Relaxed structures: Fm-3m CaSe(100) on I4/mmm Ba3In2O6(001)

1 cell of CaSe(100) on 1 of Ba3In2O6(001), with [01-1] along [010]; the film is strained by +0.1% and +0.1% in the plane and +0.2% along its normal. The learned potential PET-MAD placed the film on the substrate, for up to three pairs of terminations. DFT then relaxed up to 6 Å on each side of the interface, with the rest of the substrate held and the rest of the film rigid, and the same atoms of each slab alone.

The interface (9 Ba, 7 Ca, 6 In, 18 O and 7 Se atoms), relaxed in r2SCAN+rVV10:
47
Lattice="4.1927 0 0 0 4.1927 0 0 0 64" pbc="T T F"
O 2.092 2.101 6.783
Ba 0.002 4.19 7.104
In 2.096 2.098 8.842
O 2.096 0.001 9.243
O 4.192 2.096 9.24
Ba 4.192 4.191 11.051
O 2.096 0 12.865
O 0 2.096 12.865
In 2.096 2.096 13.259
Ba 0 0 15.003
O 2.096 2.096 15.341
O 0 0 17.549
Ba 2.096 2.096 17.887
In 0 0 19.631
O 2.096 0 20.025
O 0 2.096 20.025
Ba 2.096 2.096 21.831
O 2.096 0 23.637
O 0 2.096 23.637
In 0 0 24.031
Ba 2.096 2.096 25.775
O 0 0 26.113
O 2.096 2.096 28.321
Ba 0 0 28.659
In 2.096 2.096 30.403
O 2.096 0 30.797
O 0 2.096 30.797
Ba 4.192 0.001 32.601
O 2.095 0.004 34.407
O 4.191 2.099 34.408
In 2.095 2.1 34.832
Ba 4.192 0.004 36.465
O 2.092 2.102 36.912
Ca 2.093 2.103 39.301
Se 4.189 0.007 39.518
Ca 4.189 0.009 42.425
Se 2.092 2.105 42.363
Se 4.189 0.01 45.344
Ca 2.092 2.106 45.344
Ca 4.189 0.01 48.31
Se 2.092 2.106 48.31
Se 4.189 0.01 51.275
Ca 2.092 2.106 51.275
Se 2.091 2.106 54.211
Ca 4.189 0.01 54.253
Ca 2.093 2.105 57.104
Se 4.189 0.009 57.216

The strained slab of Fm-3m CaSe(100) alone (7 Ca and 7 Se atoms), relaxed in r2SCAN+rVV10:
14
Lattice="4.1927 0 0 0 4.1927 0 0 0 32" pbc="T T F"
Se 4.189 0.016 7.093
Ca 2.093 2.113 7.205
Ca 4.19 0.014 10.057
Se 2.09 2.113 10.098
Se 4.188 0.018 13.035
Ca 2.092 2.114 13.035
Ca 4.188 0.018 16
Se 2.092 2.114 16
Se 4.188 0.018 18.966
Ca 2.092 2.114 18.966
Ca 4.188 0.018 21.943
Se 2.09 2.114 21.902
Ca 2.092 2.113 24.795
Se 4.188 0.017 24.907
